Relaxed crystal structures

Ba2Co2O5 (P4/mmm), relaxed in r2SCAN:
{"group": "P4/mmm", "cell": {"a": 3.923, "c": 8.134}, "sites": [["Ba", "1a", 0, 0, 0], ["Ba", "1b", 0, 0, 0.5], ["Co", "2h", 0.5, 0.5, 0.2338], ["O", "1c", 0.5, 0.5, 0], ["O", "4i", 0, 0.5, 0.2691]]}
